Relaxed surfaces of La2Al2PtOs (Pmc21)

Miller indices refer to the conventional cell with roughly a = 4.4 Å, b = 8.0 Å, c = 7.2 Å. A slab's termination, or an adsorbate's site, needn't be the most stable one. Unless it was free, the lattice is the bulk crystal's, which may come from another functional.

A (010) slab (8 Al, 8 La, 4 Os and 4 Pt atoms), relaxed in r2SCAN:
24
Lattice="4.3015 0 0 0 7.2204 0 0 0 30.8992" pbc="T T F"
La 2.151 3.942 7.787
Pt 0 1.639 8.521
Al 0 6.282 8.81
Al 2.151 0.898 9.641
Os 2.151 5.532 10.035
La 0 3.369 10.799
La 0 6.981 11.846
Os 2.151 1.945 12.434
Al 2.151 4.501 12.894
Al 0 2.581 13.84
Pt 0 5.177 14.282
La 2.151 0.245 14.844
La 2.151 3.856 16.055
Pt 0 1.567 16.617
Al 0 6.191 17.059
Al 2.151 0.891 18.006
Os 2.151 5.555 18.466
La 0 3.371 19.053
La 0 6.979 20.101
Os 2.151 1.922 20.864
Al 2.151 4.508 21.258
Al 0 2.672 22.089
Pt 0 5.249 22.379
La 2.151 0.331 23.113

A (021) slab (12 Al, 12 La, 6 Os and 6 Pt atoms), relaxed in r2SCAN with the first 12 atoms held:
36
Lattice="4.3015 0 0 0 16.6302 0 0 0 25.8047" pbc="T T F"
Al 0 8.685 11.401
La 0 5.222 11.729
Pt 0 15.416 12.108
Pt 0 11.178 12.25
Os 2.151 7.446 12.319
Os 2.151 3.219 12.439
La 2.151 13.416 12.958
Al 2.151 9.888 13.199
La 2.151 0.534 13.675
Al 0 3.059 13.973
Al 2.151 5.218 14.096
La 0 7.852 14.404
Al 0 2.147 7.936
La 0 15.449 8.104
Os 2.151 1.076 8.803
Pt 0 4.563 8.866
Pt 0 8.969 8.97
La 2.151 7.031 9.162
Os 2.151 13.581 9.212
Al 2.151 3.501 9.618
La 2.151 10.978 9.757
Al 0 13.358 10.482
Al 2.151 15.663 10.515
La 0 1.55 10.903
Al 0 14.98 15.081
La 0 11.575 15.236
Pt 0 5.101 15.681
Pt 0 0.88 15.854
Os 2.151 9.399 16.038
Os 2.151 13.74 16.185
La 2.151 3.022 16.489
Al 2.151 16.24 16.633
La 2.151 6.906 17.309
Al 0 9.476 17.447
Al 2.151 11.46 17.52
La 0 14.102 18.061
